Relaxed structures: GaAs0.25Sb0.75/In0.9375Al0.0625As on GaAs0.25Sb0.75(001)

Each layer is strained to the substrate's lattice, and an alloy is one quasirandom cell.

Bulk In0.9375Al0.0625As, strained in its (001) plane (In0.9375Al0.0625As), relaxed in r2SCAN+rVV10:
{"group": "P-4m2", "cell": {"a": 8.478, "c": 12.26}, "sites": [["Al", "1c", 0.5, 0.5, 0.5], ["As", "4j", 0, 0.25, 0.375], ["As", "4j", 0, 0.2511, 0.8727], ["As", "4k", 0.25, 0.5, 0.1251], ["As", "4k", 0.2619, 0.5, 0.6174], ["In", "1a", 0, 0, 0], ["In", "1b", 0.5, 0.5, 0], ["In", "1d", 0, 0, 0.5], ["In", "2g", 0, 0.5, 0.5003], ["In", "2g", 0, 0.5, 0.9996], ["In", "8l", 0.2519, 0.2527, 0.7476]]}

A superlattice of the two layers (1 Al, 30 As, 24 Ga, 23 In and 18 Sb atoms), relaxed in r2SCAN:
96
Lattice="8.4782 0 0 0 8.4782 0 0 0 36.3755" pbc="T T T"
Ga 0.016 4.239 0.684
Ga 4.224 4.208 0.733
Ga 0.093 0.003 0.767
Ga 4.14 0.029 0.813
As 2.093 0.022 2.245
Sb 6.377 0.016 2.24
Sb 6.382 4.22 2.233
Sb 2.096 4.232 2.255
Ga 2.028 2.031 3.728
Ga 6.36 6.358 3.743
Ga 2.109 6.466 3.667
Ga 6.464 2.115 3.801
As 0.02 2.1 5.213
Sb 4.231 2.104 5.204
Sb 0.014 6.373 5.256
Sb 4.219 6.376 5.251
Ga 8.477 0.119 6.698
Ga 0.017 4.116 6.676
Ga 4.242 0.03 6.776
Ga 4.225 4.211 6.754
Sb 2.103 0.055 8.273
Sb 6.376 0.054 8.277
Sb 2.103 4.179 8.274
Sb 6.376 4.187 8.274
Ga 2.102 6.356 9.713
Ga 6.373 6.372 9.744
Ga 2.119 2.116 9.906
Ga 6.356 2.104 9.922
As 0.015 2.101 11.266
As 4.221 2.103 11.27
Sb 0.016 6.374 11.27
Sb 4.22 6.37 11.267
Ga 0.084 0.104 12.74
Ga 0.003 4.134 12.658
Ga 4.235 4.12 12.687
Ga 4.149 0.118 12.758
As 2.101 0.075 14.192
Sb 6.37 0.059 14.212
Sb 2.103 4.198 14.207
Sb 6.375 4.177 14.212
Ga 2.118 6.477 15.568
Ga 2.032 2.035 15.735
Ga 6.353 6.361 15.666
Ga 6.464 2.113 15.836
Sb 0.026 6.38 17.149
As 0.034 2.094 17.207
Sb 4.221 2.096 17.212
Sb 4.208 6.384 17.162
In 0.037 4.163 18.833
In 0.007 0.069 18.879
In 4.202 4.245 18.934
In 4.236 8.472 18.984
As 6.386 4.225 20.393
As 2.092 0.022 20.481
As 6.39 0.013 20.457
As 2.091 4.214 20.475
In 6.362 2.136 21.993
In 6.387 6.341 21.956
In 2.093 6.357 21.988
In 2.117 2.119 22.062
As 4.25 6.354 23.486
As 8.468 6.353 23.539
As 4.269 2.123 23.569
As 8.449 2.123 23.58
In 4.267 4.27 25.081
In 8.451 4.257 25.103
In 4.269 8.446 25.075
In 8.448 8.458 25.097
As 2.125 4.24 26.587
As 2.125 8.476 26.586
As 6.353 4.343 26.685
As 6.353 8.373 26.684
In 2.122 2.122 28.122
In 6.357 2.119 28.113
In 2.12 6.356 28.124
Al 6.357 6.357 28.116
As 4.347 6.353 29.549
As 8.37 6.353 29.55
As 4.245 2.125 29.653
As 8.473 2.125 29.654
In 4.262 8.45 31.135
In 8.454 8.447 31.142
In 4.277 4.268 31.157
In 8.44 4.27 31.163
As 2.124 8.446 32.648
As 2.123 4.27 32.655
As 6.354 8.466 32.708
As 6.354 4.253 32.763
In 2.12 2.118 34.157
In 2.136 6.36 34.232
In 6.356 2.093 34.26
In 6.344 6.389 34.298
As 0.036 2.101 35.766
As 4.199 2.098 35.775
As 0.029 6.381 35.789
As 4.211 6.377 35.848
